Relaxed structures: In0.75Ga0.25As0.4375P0.5625/In0.5Al0.5As on InP(001)

Each layer is strained to the substrate's lattice, and an alloy is one quasirandom cell.

A superlattice of the two layers (Al12As35Ga6In30P13), relaxed in r2SCAN:
96
Lattice="8.3226 0 0 0 8.3226 0 0 0 35.065" pbc="T T T"
In 8.272 4.231 0.748
In 8.31 8.26 0.727
In 4.208 4.211 0.784
In 4.175 8.275 0.766
As 2.071 4.257 2.284
P 6.248 4.264 2.288
As 2.062 8.227 2.325
As 6.262 8.233 2.342
In 6.269 2.157 3.728
Ga 2.106 6.219 3.737
Ga 6.219 6.173 3.693
In 2.044 2.102 3.794
P 4.178 6.217 4.978
As 8.308 6.135 5.086
P 4.187 2.092 5.161
P 8.285 2.2 5.283
In 4.231 8.265 6.508
In 4.178 4.207 6.56
Ga 8.298 4.178 6.622
In 8.255 8.312 6.579
P 1.994 4.17 7.917
As 2.104 0.005 8.007
P 6.319 4.262 8.005
P 6.22 8.218 8.095
In 6.228 2.1 9.434
Ga 6.222 6.219 9.402
In 2.101 2.158 9.48
In 2.103 6.178 9.46
P 4.283 6.208 10.8
P 4.181 2.108 10.944
As 8.209 6.223 10.86
As 8.31 2.099 11.021
In 4.192 8.275 12.322
In 4.238 4.206 12.381
In 8.253 4.225 12.534
In 8.309 8.26 12.48
As 2.137 4.261 13.945
P 6.187 4.256 14.006
As 2.135 8.223 13.965
As 6.199 8.231 14.004
In 2.12 2.094 15.436
In 6.207 2.129 15.417
Ga 2.17 6.227 15.396
Ga 6.161 6.19 15.38
As -0.001 6.147 16.658
P 8.311 2.17 16.847
P 4.17 6.232 16.771
P 4.18 2.078 16.957
Al 4.173 4.195 18.112
Al 8.31 4.162 18.124
Al 4.183 8.278 18.112
In 8.297 8.303 18.171
As 2.086 4.18 19.425
As 6.235 4.266 19.495
As 2.204 8.308 19.541
As 6.111 8.22 19.628
In 2.133 2.12 21.041
In 6.196 2.121 21.036
Al 6.207 6.202 21.025
In 2.118 6.205 21.072
As 8.204 6.238 22.442
As 0.001 2.076 22.545
As 4.287 6.124 22.561
As 4.166 2.185 22.683
Al 4.196 4.193 24.075
In 8.28 4.191 24.069
In 4.2 8.281 24.075
In 8.278 8.285 24.07
As 2.185 4.278 25.477
As 6.127 4.164 25.598
As 2.077 8.215 25.596
As 6.24 0 25.717
In 2.119 2.121 26.988
Al 6.207 2.116 26.999
Al 2.114 6.207 26.987
Al 6.209 6.209 26.998
As 0 6.119 28.287
As 8.216 2.199 28.39
As 4.161 6.239 28.412
As 4.274 2.083 28.514
Al 4.193 4.188 29.822
Al 8.286 4.192 29.811
Al 4.191 8.296 29.821
In 8.288 8.291 29.776
As 2.076 4.153 31.101
As 2.169 0.017 31.19
As 6.241 4.271 31.229
As 6.148 8.221 31.301
In 6.229 2.099 32.742
In 2.1 6.219 32.704
Al 6.22 6.23 32.73
In 2.092 2.113 32.751
As 8.226 6.239 34.136
As 4.256 6.228 34.194
As 4.164 2.095 34.337
As 8.318 2.09 34.312
